Relaxed structures: Fe7Si

Films of Fe7Si with (100) faces were cut to different thicknesses. Each has the bulk's composition, and bare surfaces. The in-plane lattice was held at the bulk's, and all atoms relaxed.

The (100) surface of Fe7Si (I4/mmm), 3.9 Å film, spin-polarized, relaxed in PBEsol:
16
Lattice="11.0649 0 0 0 3.9395 0 0 0 14.9697" pbc="T T F"
Fe 5.532 1.97 6.327
Fe 4.113 0 6.458
Fe 6.952 0 6.458
Si 0 1.97 6.507
Fe 2.654 1.97 6.48
Fe 8.411 1.97 6.48
Fe 1.321 0 6.7
Fe 9.744 0 6.7
Fe 4.212 1.97 8.27
Fe 6.853 1.97 8.27
Fe 2.878 0 8.49
Si 5.532 0 8.463
Fe 8.187 0 8.49
Fe 1.419 1.97 8.512
Fe 9.646 1.97 8.512
Fe 0 0 8.642

The (100) surface of Fe7Si (I4/mmm), 5.9 Å film, spin-polarized, relaxed in PBEsol:
24
Lattice="11.0649 0 0 0 3.9395 0 0 0 16.9394" pbc="T T F"
Fe 1.342 0 6.501
Fe 4.135 0 6.482
Fe 6.93 0 6.482
Fe 9.723 0 6.501
Si 0 1.97 6.47
Fe 2.694 1.97 6.481
Fe 8.371 1.97 6.481
Fe 5.532 1.97 6.581
Fe 0 0 8.47
Fe 2.773 0 8.47
Si 5.532 0 8.47
Fe 8.292 0 8.47
Fe 1.383 1.97 8.47
Fe 4.11 1.97 8.47
Fe 6.955 1.97 8.47
Fe 9.682 1.97 8.47
Fe 1.342 0 10.438
Fe 9.723 0 10.438
Fe 5.532 1.97 10.358
Fe 4.135 0 10.457
Fe 6.93 0 10.457
Si 0 1.97 10.469
Fe 2.694 1.97 10.459
Fe 8.371 1.97 10.459

The (100) surface of Fe7Si (I4/mmm), 7.9 Å film, spin-polarized, relaxed in PBEsol:
32
Lattice="11.0649 0 0 0 3.9395 0 0 0 18.909" pbc="T T F"
Fe 1.331 0 6.532
Fe 4.132 0 6.488
Fe 6.933 0 6.488
Fe 9.733 0 6.532
Si 0 1.97 6.465
Fe 2.69 1.97 6.484
Fe 8.375 1.97 6.484
Fe 5.532 1.97 6.59
Fe 4.116 1.97 8.443
Fe 6.948 1.97 8.443
Fe 0 0 8.526
Fe 2.777 0 8.459
Si 5.532 0 8.483
Fe 8.288 0 8.459
Fe 1.382 1.97 8.461
Fe 9.683 1.97 8.461
Fe 4.151 0 10.448
Fe 6.914 0 10.448
Si 0 1.97 10.426
Fe 5.532 1.97 10.383
Fe 1.416 0 10.466
Fe 9.649 0 10.466
Fe 2.755 1.97 10.45
Fe 8.309 1.97 10.45
Fe 0 0 12.319
Fe 2.842 0 12.425
Si 5.532 0 12.444
Fe 8.223 0 12.425
Fe 1.4 1.97 12.421
Fe 4.201 1.97 12.377
Fe 6.864 1.97 12.377
Fe 9.664 1.97 12.421

The (100) surface of Fe7Si (I4/mmm), 9.8 Å film, spin-polarized, relaxed in PBEsol:
40
Lattice="11.0649 0 0 0 3.9395 0 0 0 20.8787" pbc="T T F"
Fe 1.337 0 6.521
Fe 4.137 0 6.48
Fe 6.928 0 6.48
Fe 9.728 0 6.521
Si 0 1.97 6.465
Fe 2.698 1.97 6.487
Fe 8.366 1.97 6.487
Fe 5.532 1.97 6.592
Fe 0 0 8.507
Fe 2.781 0 8.456
Si 5.532 0 8.485
Fe 8.284 0 8.456
Fe 1.385 1.97 8.46
Fe 4.127 1.97 8.456
Fe 6.938 1.97 8.456
Fe 9.68 1.97 8.46
Fe 1.397 0 10.439
Fe 4.146 0 10.439
Fe 6.919 0 10.439
Fe 9.668 0 10.439
Si 0 1.97 10.439
Fe 2.747 1.97 10.439
Fe 5.532 1.97 10.439
Fe 8.318 1.97 10.439
Fe 0 0 12.371
Fe 2.781 0 12.423
Si 5.532 0 12.393
Fe 8.284 0 12.423
Fe 1.385 1.97 12.418
Fe 4.127 1.97 12.423
Fe 6.938 1.97 12.423
Fe 9.68 1.97 12.418
Fe 5.532 1.97 14.287
Fe 1.337 0 14.357
Fe 4.137 0 14.398
Fe 6.928 0 14.398
Fe 9.728 0 14.357
Si 0 1.97 14.414
Fe 2.698 1.97 14.392
Fe 8.366 1.97 14.392
